Relaxed structures: C2/m Ni3Sn4(001) on F-43m BAs(110)

4 cells of Ni3Sn4(001) on 6 of BAs(110), with [010] along [1-1-1]; the film is strained by +2.5% and −3.5% in the plane and +0.4% along its normal. The learned potential PET-MAD placed the film on the substrate, for up to three pairs of terminations. DFT then relaxed up to 6 Å on each side of the interface, with the rest of the substrate held and the rest of the film rigid, and the same atoms of each slab alone.

The strained slab of C2/m Ni3Sn4(001) alone (36 Ni and 48 Sn atoms), relaxed in r2SCAN+rVV10:
84
Lattice="6.7606 4.7805 0 -6.7606 9.5609 0 0 0 26.88" pbc="T T F"
Sn -2.429 3.962 6.862
Sn 0.952 6.352 6.862
Sn -4.119 9.937 6.862
Sn -0.739 12.328 6.862
Ni 0.177 3.861 6.993
Ni 3.558 6.251 6.993
Ni -4.893 7.446 6.993
Ni -1.512 9.837 6.993
Sn -0.621 1.405 7.327
Sn 2.759 3.795 7.327
Sn -2.311 7.381 7.327
Sn 1.069 9.771 7.327
Ni -0.993 5.518 8.418
Ni 2.387 7.908 8.418
Ni -6.064 9.103 8.418
Ni -2.683 11.493 8.418
Sn 0.35 3.619 9.431
Sn 3.73 6.009 9.431
Sn -4.721 7.204 9.431
Sn -1.341 9.595 9.431
Sn -2.905 4.636 9.925
Sn 0.475 7.026 9.925
Sn -4.595 10.612 9.925
Sn -1.215 13.002 9.925
Ni -0.467 1.188 10.081
Ni 2.913 3.578 10.081
Ni -2.157 7.163 10.081
Ni 1.223 9.553 10.081
Ni 1.005 2.687 11.746
Ni 4.385 5.077 11.746
Ni -4.066 6.272 11.746
Ni -0.686 8.662 11.746
Sn -1.638 2.842 11.88
Sn 1.742 5.232 11.88
Sn -3.328 8.818 11.88
Sn 0.052 11.208 11.88
Sn 0.183 0.273 12.48
Sn 3.563 2.663 12.48
Sn -1.508 6.248 12.48
Sn 1.873 8.639 12.48
Ni -0.184 4.388 13.441
Ni 3.197 6.778 13.441
Ni -5.254 7.973 13.441
Ni -1.874 10.363 13.441
Sn 1.143 2.528 14.4
Sn 4.523 4.918 14.4
Sn -3.927 6.113 14.4
Sn -0.547 8.504 14.4
Sn -2.109 3.546 14.998
Sn 1.272 5.937 14.998
Sn -3.799 9.522 14.998
Sn -0.419 11.912 14.998
Ni -1.371 6.091 15.136
Ni 2.009 8.481 15.136
Ni -6.441 9.676 15.136
Ni -3.061 12.066 15.136
Ni 1.798 1.606 16.77
Ni 5.178 3.996 16.77
Ni -3.273 5.191 16.77
Ni 0.108 7.581 16.77
Sn -0.838 1.745 16.948
Sn 2.542 4.136 16.948
Sn -2.528 7.721 16.948
Sn 0.852 10.111 16.948
Sn -0.71 5.154 17.452
Sn 2.67 7.544 17.452
Sn -5.781 8.739 17.452
Sn -2.4 11.129 17.452
Ni 0.633 3.25 18.468
Ni 4.013 5.64 18.468
Ni -4.438 6.835 18.468
Ni -1.058 9.226 18.468
Sn 1.938 1.405 19.556
Sn 5.319 3.795 19.556
Sn -3.132 4.99 19.556
Sn 0.248 7.38 19.556
Ni -0.563 4.939 19.908
Ni 2.818 7.329 19.908
Ni -5.633 8.524 19.908
Ni -2.253 10.914 19.908
Sn -1.334 2.447 20.013
Sn 2.047 4.837 20.013
Sn -3.024 8.422 20.013
Sn 0.356 10.813 20.013
